Relaxed structures: amorphous As40Te31Se29

A learned potential made each cell by melting and quenching, and DFT then relaxed it at 0 K.

A cell of the glass, with its volume free (40 As, 29 Se and 31 Te atoms), relaxed in r2SCAN+rVV10:
100
Lattice="14.5291 0 0 0 14.5291 0 0 0 14.5291" pbc="T T T"
As 2.536 11.755 0.134
As 11.386 12.854 0.33
Te 8.088 13.638 0.627
Te 0.432 4.037 0.694
Se 8.735 9.745 0.732
As 4.446 13.115 0.937
As 6.491 2.316 1.092
Te 8.094 5.811 1.109
As 0.822 13.153 1.342
Te 14.224 7.32 1.433
Se 12.505 0.167 1.471
Te 10.761 8.369 1.484
As 3.341 8.818 1.527
Se 4.236 2.82 1.779
As 10.469 1.437 1.925
As 2.18 6.585 1.852
Se 5.447 7.724 2
Te 11.876 3.583 2.46
Se 5.385 11.537 2.506
Se 2.186 0.094 2.729
As 7.793 2.944 3.145
Se 0.257 11.755 3.253
As 4.581 2.253 4.108
As 5.936 4.338 4.139
Te 11.202 10.271 4.058
Te 6.744 0.754 4.239
As 10.396 6.333 4.214
As 1.825 7.059 4.297
Te 8.73 11.366 4.324
Te 13.91 6.083 4.38
Te 7.967 7.293 4.544
As 4.037 11.609 4.553
As 1.351 13.392 4.677
As 12.092 13.673 4.738
Se 4.843 9.316 5.035
Se 10.515 0.967 5.121
As 11.951 2.961 5.071
As 1.277 3.64 5.131
Se 14.043 0.436 5.312
Se 3.064 5.287 5.355
As 11.32 8.147 5.729
Se 10.309 4.556 5.893
Se 5.32 12.865 6.023
Se 2.447 1.752 6.334
Te 0.858 10.197 6.317
As 9.104 12.821 6.563
Te 6.626 4.405 6.694
Te 9.012 8.342 6.97
Te 11.611 12.28 7.033
Se 0.005 4.147 7.098
As 3.95 9.087 7.258
Te 14.12 8.216 7.926
Te 1.947 12.067 8.037
As 4.604 3.38 8.118
Se 5.866 7.865 8.137
Te 8.753 2.344 8.269
As 1.176 2.366 8.308
As 4.504 11.326 8.259
Te 13.945 0.43 8.412
Te 8.117 11.195 8.405
As 5.522 1.043 8.587
Se 11.99 5.842 8.982
Se 3.407 0.121 9.368
Te 10.019 0.176 9.486
As 10.556 8.993 9.811
As 11.84 3.606 9.902
Se 5.564 4.215 10.181
Te 2.847 6.507 10.164
Te 0.956 8.492 10.258
Te 7.788 13.286 10.304
As 5.133 7.96 10.425
As 9.439 3.451 10.599
Se 4.32 10.166 10.604
Te 8.672 5.944 10.675
As 6.432 1.978 10.762
Se 12.078 10.581 10.771
Se 13.905 0.829 11.025
As 11.148 6.875 10.973
As 0.222 4.419 11.268
As 1.314 2.153 11.501
Te 8.487 9.302 11.458
As 4.333 13.745 11.468
Se 12.588 3.973 12.178
Se 4.806 1.358 12.469
Te 1.93 13.128 12.471
Se 11.116 13.864 12.689
As 8.943 0.359 12.991
As 1.427 5.478 13.139
As 11.85 9.799 13.063
Se 14.464 7.365 13.327
As 9.562 10.883 13.281
Se 4.865 5.385 13.661
Se 3.745 8.789 13.711
Te 6.234 12.079 13.782
As 6.962 4.148 13.951
Se 13.269 11.528 14.03
Te 1.055 1.605 14.068
Te 9.822 2.556 14.12
Te 10.431 6.24 14.196
As 5.872 7.51 14.16

A cell of the glass, with its volume free (40 As, 29 Se and 31 Te atoms), relaxed in r2SCAN+rVV10:
100
Lattice="14.53 0 0 0 14.53 0 0 0 14.53" pbc="T T T"
Te 14.468 1.799 0.111
Se 1.495 11.775 0.076
Se 1.621 6.321 0.206
Te 13.462 9.428 0.176
As 3.373 7.962 0.293
Te 9.183 5.589 0.46
Se 10.601 1.651 0.578
As 3.258 14.452 0.812
Se 12.84 5.873 0.918
Te 5.495 6.675 1.241
As 6.746 12.585 1.337
Te 6.442 9.919 1.366
Te 6.789 1.688 1.471
As 4.212 2.14 1.49
Se 9.875 10.5 1.518
As 0.045 7.468 1.601
As 11.475 3.248 2.162
Se 2.598 9.215 2.24
As 11.275 12.383 2.23
As 10.886 8.398 2.251
Se 4.523 13.01 2.27
Se 13.734 2.299 2.469
As 8.694 7.118 2.488
As 13.543 11.524 2.756
As 8.404 3.779 3.48
Se 7.904 13.053 3.451
Te 4.489 6.064 3.705
As 5.551 10.167 3.817
As 9.784 11.59 4.008
Te 10.241 2.004 4.169
As 3.75 8.515 4.253
Se 9.512 5.771 4.422
Se 13.115 9.83 4.43
Se 13.432 13.44 4.39
Se 0.794 6.463 4.516
Te 2.688 13.983 4.739
Se 2.489 3.217 4.761
Te 6.353 2.971 4.989
As 12.882 6.301 5.032
Te 7.5 9.327 5.356
Te 0.924 10.21 5.464
As 1.225 1.421 5.656
As 0.582 12.798 5.935
As 7.081 6.832 6.035
Se 10.153 13.299 5.996
As 7.749 0.963 6.099
Te 13.338 3.876 6.232
As 1.299 4.805 6.189
Se 6.186 13.659 6.411
Se 12.497 7.698 6.854
Te 4.07 10.832 6.984
As 8.937 12.009 7.525
Te 4.94 6.863 7.623
Te 9.192 7.225 7.696
Te 8.616 4.104 7.892
Te 12.309 0.049 8.024
Se 1.779 1.536 8.04
As 4.143 1.953 8.043
Te 13.24 11.94 8.134
Se 7.817 1.625 8.405
Se 1.484 7.417 8.369
Te 10.915 10.264 8.357
Se 3.291 12.741 8.478
As 5.219 14.236 8.58
As 4.489 9.068 8.995
As 10.8 3.333 9.215
As 13.363 6.095 9.191
As 6.844 9.703 9.533
As 2.328 5.477 9.67
As 0.616 9.112 9.802
As 7.683 7.405 9.879
Te 10.051 12.737 9.886
Te 13.436 1.176 10.302
Se 11.395 5.302 10.409
Te 3.9 2.486 10.613
Se 13.087 8.099 10.564
Se 0.324 4.751 10.701
Te 5.995 4.313 10.891
Se 9.648 8.25 11.05
Te 7.676 13.247 11.216
Te 9.477 2.571 11.409
Te 3.589 6.918 11.506
Se 3.062 10.812 11.452
Te 2.075 14.513 11.839
As 11.534 0.561 12.024
As 1.78 8.815 11.99
As 6.444 10.056 11.983
As 0.458 12.494 12.576
Te 11.403 11.368 12.73
Se 6.535 7.767 12.857
As 8.525 9.135 12.97
As 11.628 2.71 13.195
As 4.244 13.804 13.151
Se 7.067 1.584 13.462
As 6.237 3.861 13.481
Te 9.209 12.83 13.566
As 3.706 11.407 13.716
Se 3.9 3.361 13.959
Te 13.149 13.764 14.043
As 11.368 7.549 14.527

A cell of the glass, with its volume free (40 As, 29 Se and 31 Te atoms), relaxed in r2SCAN+rVV10:
100
Lattice="14.5561 0 0 0 14.5561 0 0 0 14.5561" pbc="T T T"
Te 6.678 4.636 0.071
As 9.586 10.338 0.088
As 0.472 5.079 0.374
Se 2.948 0.938 0.529
As 0.559 1.319 0.666
As 6.264 7.205 0.827
Se 12.976 10.691 0.756
Se 2.043 11.339 0.892
As 12.807 13.09 1.005
Se 9.197 12.576 1.053
As 9.736 6.993 1.237
Te 5.829 11.833 1.254
Te 12.64 4.666 1.406
Se 0.849 8.137 2.044
As 7.537 0.522 2.143
As 3.853 10.268 2.092
As 12.006 7.088 2.219
Se 9.204 9.201 2.164
As 0.288 10.477 2.322
Te 4.299 4.072 2.436
Te 1.543 4.304 2.651
As 5.316 6.556 3.009
Te 5.396 13.909 3.111
Te 10.01 3.096 3.442
Te 7.248 2.733 3.569
Se 7.504 6.084 3.734
Te 0.075 0.602 3.893
Se 3.335 11.256 4.231
As 0.224 7.275 4.266
Se 11.407 6.61 4.52
As 11.346 0.101 4.563
As 0.259 12.677 4.751
Se 9.053 13.854 4.781
Se 2.542 7.481 4.882
Te 12.25 12.236 4.876
Te 2.482 1.318 5.021
As 11.495 8.923 5.205
As 4.798 9.608 5.258
Se 13.969 9.216 5.462
Te 7.011 11.052 5.452
Te 7.989 8.342 5.684
Te 10.914 3.567 5.997
Se 0.677 4.237 6.621
Te 5.446 1.83 6.654
Te 4.601 5.667 6.706
Te 6.104 13.494 6.892
Te 11.721 1.046 6.994
Se 0.921 12.924 7.101
As 8.666 14.367 7.108
As 1.215 1.95 7.246
As 2.762 7.434 7.31
Se 4.017 9.547 7.519
Se 11.43 8.624 7.581
Te 7.493 3.748 7.674
Se 9.636 12.325 7.92
As 13.348 4.488 8.136
As 9.065 8.704 8.055
As 13.734 11.603 8.101
Te 3.467 2.004 8.661
As 8.889 6.312 8.668
As 5.515 4.913 9.032
Te 14.028 6.951 9.138
As 0.843 10.5 9.598
Se 6.836 6.865 9.719
Se 13.924 2.967 9.826
Te 12.881 13.359 9.915
Te 9.975 2.505 10.09
As 6.315 11.392 10.053
As 10.267 13.096 10.116
As 5.067 13.547 10.215
Se 6.939 0.486 10.275
Se 1.983 12.522 10.26
Se 10.507 6.402 10.514
Se 3.31 6.95 10.629
As 2.111 4.903 10.788
Se 4.649 10.027 11.134
Se 9.912 10.938 11.139
Te 13.617 10.295 11.519
As 7.975 3.266 11.636
Te 14.245 5.863 11.637
Se 4.364 2.41 11.953
As 7.814 11.884 11.982
Te 11.947 2.367 12.078
As 3.024 11.494 12.18
As 8.95 6.711 12.318
As 4.924 6.053 12.385
As 8.122 0.945 12.483
As 4.625 13.351 12.648
As 2.88 0.597 12.688
As 3.23 4.301 12.948
Te 0.413 8.309 12.863
Se 0.256 3.046 13.544
As 9.094 4.488 13.484
Te 7.199 9.822 13.471
Te 14.428 13.885 13.633
Se 10.759 7.632 13.666
As 10.864 13.395 14.045
Se 4.188 7.514 14.151
Te 6.332 1.337 14.447
Te 10.663 1.442 14.48

A cell of the glass, with its volume free (40 As, 29 Se and 31 Te atoms), relaxed in r2SCAN+rVV10:
100
Lattice="14.5746 0 0 0 14.5746 0 0 0 14.5746" pbc="T T T"
Se 14.322 6.685 0.031
As 9.055 9.588 0.125
Se 9.521 11.975 0.131
Se 4.433 0.961 0.198
As 13.868 11.973 0.288
Te 11.174 0.396 0.596
Se 5.758 10.138 0.85
Te 1.028 13.881 0.905
Te 1.795 3.346 1.165
Te 0.821 8.511 1.417
Te 4.975 3.154 1.468
Te 8.002 5.668 1.544
As 7.547 2.413 1.639
Se 11.665 4.077 1.702
As 10.558 6.261 1.676
As 4.805 12.058 1.984
Se 7.307 0.027 2.419
As 12.087 10.111 2.533
Se 3.852 6.396 2.575
Te 9.552 9.326 2.702
As 1.652 5.344 2.949
Se 2.945 10.792 2.869
Se 12.13 12.506 3.072
As 13.097 4.286 3.596
Te 3.376 0.336 3.653
As 12.834 6.737 4.002
As 8.245 5.546 4.185
Te 6.191 8.347 4.325
Te 6.149 11.942 4.266
As 6.076 0.018 4.451
Te 9.348 3.171 4.537
As 0.862 0.031 4.563
As 6.121 4.39 4.747
Te 2.377 3.668 4.824
As 4.542 6.327 4.864
Se 12.402 9.635 4.87
As 3.132 11.929 4.998
Se 0.662 12.347 5.103
Te 0.571 7.282 5.225
Te 11.903 0.551 5.274
As 11.893 11.938 5.424
Se 9.453 11.988 5.395
As 11.593 3.934 5.654
Se 11.35 6.338 5.844
As 9.487 14.238 6.217
As 0.844 5.013 6.533
Se 7.506 8.28 6.518
Se 3.08 9.955 6.456
Se 0.902 0.977 6.969
Se 6.591 4.652 7.101
As 6.865 2.293 7.41
Se 4.39 13.93 7.493
As 13.109 0.829 7.678
As 5.046 10.629 7.708
Te 4.311 1.886 7.789
Se 2.626 5.544 8.022
Te 11.05 9.786 8.101
As 5.714 8.246 8.157
As 1.317 13.262 8.191
Te 0.16 10.106 8.36
Se 10.111 13.756 8.5
Se 13.467 13.24 8.638
As 13.647 6.679 8.719
As 9.135 11.453 8.785
Se 12.98 4.393 8.999
Se 9.473 6.078 8.99
Te 10.2 2.344 9.372
As 1.273 6.423 9.84
Se 1.843 8.813 9.801
Te 7.53 2.489 9.939
Se 4.17 11.089 9.904
As 12.715 10.089 10.133
As 4.381 13.494 10.086
Te 7.152 9.075 10.199
As 10.946 4.717 10.306
Se 2.001 14.062 10.32
As 9.519 7.83 10.65
Te 12.875 7.622 11.058
Te 9.833 11.52 11.314
Te 8.019 13.608 11.444
Te 5.63 5.647 11.472
Te 3.999 3.492 11.824
Se 0.018 4.002 12.421
Se 8.958 6.425 12.635
Te 3.087 8.202 12.593
As 5.503 1.415 12.695
Te 0.338 10.927 12.684
Te 4.024 12.647 12.984
Te 11.261 2.189 13.096
As 6.14 11.151 13.213
As 0.064 0.408 13.274
As 12.589 13.581 13.4
Te 7.789 2.374 13.6
As 1.561 5.209 13.828
As 11.073 6.632 13.791
Te 5.395 7.147 13.773
Se 11.295 9.056 13.887
As 7.469 13.067 13.979
As 13.672 2.542 14.136
As 2.241 10.013 14.27

A cell of the glass, with its volume free (40 As, 29 Se and 31 Te atoms), relaxed in r2SCAN+rVV10:
100
Lattice="14.6216 0 0 0 14.6216 0 0 0 14.6216" pbc="T T T"
Se 1.995 7.173 0.019
Te 7.469 5.252 0.214
Se 1.563 3.902 0.382
Se 4.382 10.521 0.405
As 11.686 0.52 0.498
As 1.969 1.501 0.606
Te 7.876 8.204 0.61
Se 1.953 12.881 0.711
Se 9.501 14.182 0.835
Te 14.067 9.713 0.918
As 11.447 6.518 1.075
Te 7.688 11.109 1.146
As 12.436 11.564 1.821
Se 5.471 13.851 1.847
As 2.296 8.411 2.097
As 3.762 12.139 2.126
Se 12.134 4.514 2.225
As 13.303 7.604 2.331
Te 14.616 1.482 2.401
Te 5.368 2.795 2.372
As 9.94 3.699 2.821
Te 4.754 7.83 2.99
As 4.135 0.693 3.294
Te 10.062 9.959 3.296
As 0.677 13.766 3.355
As 3.613 4.575 3.565
Se 13.199 12.666 3.801
Se 10.972 1.918 4.108
Te 1.332 6.854 4.119
Te 12.254 8.662 4.46
Te 8.072 8.432 4.63
Se 2.228 2.895 4.724
Se 9.51 4.99 4.831
Te 1.699 10.243 4.831
Se 8.739 13.302 4.819
As 7.715 0.855 4.89
Te 6.233 10.392 5.073
As 3.358 8.133 5.248
As 3.082 12.402 5.565
Te 5.262 0.398 5.705
Se 4.769 5.058 5.666
Te 1.128 14.178 5.921
As 10.886 3.404 6.077
Se 13.174 4.292 6.14
As 7.584 12.149 6.598
Te 12.079 0.15 6.694
As 3.417 3.387 6.779
Se 8.309 1.74 7.097
Te 9.766 10.86 7.195
Se 13.932 11.5 7.602
Te 10.645 6.692 7.713
Se 1.88 4.99 7.869
Se 7.023 6.992 7.944
Se 3.525 12.06 7.904
Te 14.4 7.749 8.026
As 9.7 14.583 7.952
As 2.03 10.184 8.248
As 12.927 3.974 8.488
As 12.437 13.068 8.633
Se 3.767 8.577 8.797
As 12.94 9.731 8.951
As 0.636 3.341 9.086
Te 5.234 5.755 9.373
As 12.659 6.284 9.393
As 9.043 9.844 9.536
Te 5.561 2.246 9.613
Te 8.931 4.086 9.643
As 8.781 6.818 9.565
Se 10.234 1.23 9.965
Se 6.877 10.713 10.024
Te 6.336 14.195 10.065
Se 13.748 14.275 10.281
As 1.657 10.346 10.708
As 2.594 8.025 10.796
Se 13.933 10.128 11.112
As 10.557 11.106 11.095
Se 3.481 2.012 11.194
Te 0.624 4.762 11.317
As 11.546 14.261 11.31
As 7.326 3.105 11.552
Te 3.584 12.665 11.679
As 6.434 5.441 11.85
Te 10.956 5.136 11.954
Se 4.39 8.714 12.325
As 8.875 12.44 12.311
As 7.087 10.775 12.468
Se 4.176 5.044 12.647
As 8.146 8.506 12.637
Te 10.701 9.116 12.749
As 5.709 13.866 12.653
Se 11.779 1.478 12.861
Se 0.951 1.081 13.056
Te 4.824 1.631 13.325
As 14.444 3.286 13.419
Te 13.051 6.236 13.622
As 2.548 11.221 13.619
Te 9.501 3.636 13.797
As 4.314 7.021 14.051
Te 13.094 13.07 14.38
As 9.851 11.95 14.531

A cell of the glass, with its volume free (40 As, 29 Se and 31 Te atoms), relaxed in r2SCAN+rVV10:
100
Lattice="14.4699 0 0 0 14.4699 0 0 0 14.4699" pbc="T T T"
As 14.324 3.359 0.006
As 3.569 13.027 0.089
Te 8.323 2.828 0.275
As 12.216 13.524 0.256
As 14.155 8.143 0.637
Te 5.942 14.147 0.564
Se 5.539 7.904 0.692
As 10.223 8.265 0.942
Te 11.928 2.691 0.987
As 6.775 9.93 1.165
Se 0.784 0.666 1.354
Se 10.496 5.907 1.37
As 8.182 5.262 1.499
Te 10.076 12.786 1.647
Te 3.444 2.742 1.704
Se 5.329 4.44 2.12
As 13.91 13.227 2.077
As 13.488 6.336 2.297
Se 14.118 9.95 2.25
Te 4.607 10.862 2.407
As 4.619 0.522 2.634
Se 1.391 6.153 2.802
As 10.957 10.993 3.456
As 12.389 0.095 3.591
As 13.99 3.175 3.591
As 6.514 1.766 3.675
Te 6.85 7.433 3.786
Te 12.744 8.397 3.841
As 4.614 5.985 3.926
As 2.368 9.374 3.94
As 1.739 4.221 4.185
Se 8.745 10.423 4.303
Se 7.656 14.255 4.492
Se 2.381 11.72 4.646
Se 14.252 1.125 4.825
Te 8.763 3.997 4.804
As 4.77 12.159 4.811
Se 12.771 4.707 4.992
Te 12.055 12.585 5.303
Te 4.694 2.288 5.542
Te 0.747 8.36 5.793
As 5.385 4.79 5.998
Se 10.685 7.388 5.983
Se 3.323 8.314 5.959
Te 10.583 2.101 6.1
Se 5.761 10.527 6.344
As 7.247 7.41 6.382
As 9.112 9.195 6.413
Te 0.552 5.007 6.512
As 8.298 0.842 6.597
As 9.095 5.715 6.752
Te 3.308 5.428 7.478
Te 1.911 1.013 7.585
Se 9.103 13.257 7.624
Se 5.658 14.188 8.118
Te 12.015 0.308 8.264
Te 11.808 10.355 8.298
Te 1.054 11.697 8.334
As 4.757 11.159 8.493
Te 14.046 2.061 8.69
As 14.275 9.401 8.78
As 5.351 1.965 8.97
Se 7.003 4.83 9.224
Te 13.295 6.214 9.225
As 7.501 13.434 9.484
Te 3.427 9.093 9.552
As 2.999 1.72 9.835
Te 9.795 2.431 9.793
Se 6.788 11.118 9.79
Te 10.755 6.375 10.12
Te 7.185 7.25 10.064
Te 10.508 9.156 10.369
Te 1.476 5.077 10.537
As 4.142 5.287 10.534
Se 3.173 14.011 10.877
As 0.987 11.63 11.059
As 7.938 3.774 11.185
Se 14.38 9.457 11.179
Se 13.471 13.052 11.178
As 4.818 7.627 11.252
Te 6.181 1.807 11.49
As 10.817 1.32 11.965
Se 10.119 12.003 12.139
Se 14.292 2.121 12.431
As 1.029 6.531 12.693
Te 4.248 4.026 12.849
As 4.323 11.378 12.838
As 12.399 11.712 12.935
Te 9.048 14.163 13.047
As 2.834 0.419 13.097
As 10.499 3.363 13.37
Se 8.867 8.044 13.39
Se 6.58 10.942 13.444
Se 13.472 5.387 13.466
As 0.41 14.463 13.478
Se 12.125 8.579 13.922
As 7.174 6.492 13.953
Te 2.906 9.51 14.06
Se 0.995 11.23 14.121
Se 2.753 5.753 14.163
